Orthorhombic KNa2H3 from first principles

This crystal was derived from CsNa2H3 (Immm; itself a constructed crystal) by replacing Cs by K.

How was it computed?
r2SCAN: meta-GGA DFT (our DFT code), gave the structure
HSE06: hybrid DFT (VASP), at the r2SCAN geometry
PBEsol: plane-wave DFT (our DFT code), relaxed for itself
RS-DDH+SOC: dielectric-dependent hybrid DFT (our DFT code), at the r2SCAN geometry

Computing times, on virtual CPUs of a shared AMD EPYC server
Method | k-points | One run
r2SCAN (our DFT code) | 6×6×6 | 18 s on 1 CPU
PBEsol (our DFT code) | 6×6×6 | 9.3 s on 1 CPU
LMBJ (VASP) | 6×6×6 | not given
r2SCAN+D3(BJ) (GPAW) | 6×6×6 | not given
HSE06 (VASP) | 4×4×4 | not given
RS-DDH+SOC (our DFT code) | 4×4×4 | 69 s on 2 CPUs
RPA@r2SCAN (VASP) | n/a | not given
One run is the wall time to compute the 6-atom cell from scratch, at fixed geometry with those k-points, plus any analysis of its bands, orbitals and charges, which differs between methods. One run of RS-DDH+SOC (our DFT code) leaves out the run for its permittivity. The RPA's time for a cell covers about twenty starts of its program, on the primitive cell and several k-meshes, which count as one run.

RS-DDH is a range-separated dielectric-dependent hybrid on PBE, with a quarter of exact exchange within the Thomas-Fermi range and a share 1/ε∞ beyond it. By the cell's electronic permittivity in r2SCAN, 1/ε∞ is 36.8%.

Where are the atoms?
Orthorhombic, Immm (No. 71), with a = 3.688 Å, b = 4.700 Å, c = 11.913 Å
H 2c (0, 0, 1/2), 4j (1/2, 0, 0.1951)
Na 4i (0, 0, 0.3124)
K 2a (0, 0, 0)

K has 8 H at 2.97 to 2.99 Å; Na has 5 H at 2.24 to 2.35 Å.

What does the calculation predict?
Band gap (eV): r2SCAN gives 3.51, HSE06 gives 4.07, PBEsol gives 2.87, RS-DDH+SOC gives 5.47
Formation energy (eV/atom): r2SCAN gives −0.261, PBEsol gives −0.190
Volume per atom (Å³): r2SCAN gives 17.21, PBEsol gives 16.97
Mean static permittivity: r2SCAN gives 11.3
Bulk modulus (GPa): PBEsol gives 18
Harmonic-mean electron mass (m_e): r2SCAN gives 0.772, PBEsol gives 0.742
Long-wavelength refractive index: r2SCAN gives 1.65, PBEsol gives 1.75
Shear modulus (GPa): PBEsol gives 12
Debye temperature from elasticity (K): PBEsol gives 377
Highest TO phonon at Γ (cm⁻¹): r2SCAN gives 958, PBEsol gives 941

In r2SCAN the gap is direct; the valence edge is mainly H s. The cohesive energies that follow leave out zero-point motion and spin-orbit coupling. Auxiliary-field quantum Monte Carlo (AFQMC, in our DFT code with VASP) gives a cohesive energy of 1.96 ± 0.05 eV/atom at the r2SCAN geometry, while PBEsol gives 1.89, r2SCAN gives 1.91, Hartree-Fock gives 1.36 and the RPA on Hartree-Fock's orbitals gives 1.82.

What is known of its stability?
At 0 K, r2SCAN finds no imaginary vibration at the zone centre, though the machine-learned potential MACE-MPA-0 finds it unstable, with imaginary vibration at the zone centre (down to 83i cm⁻¹). The RPA's numerical error is about 5 meV per atom in a crystal with a clear gap and 15 in one without, or at times three times that, so it doesn't resolve smaller differences. In RPA@r2SCAN (VASP), at the r2SCAN geometry, this crystal's formation energy from the elements is −0.289 eV/atom.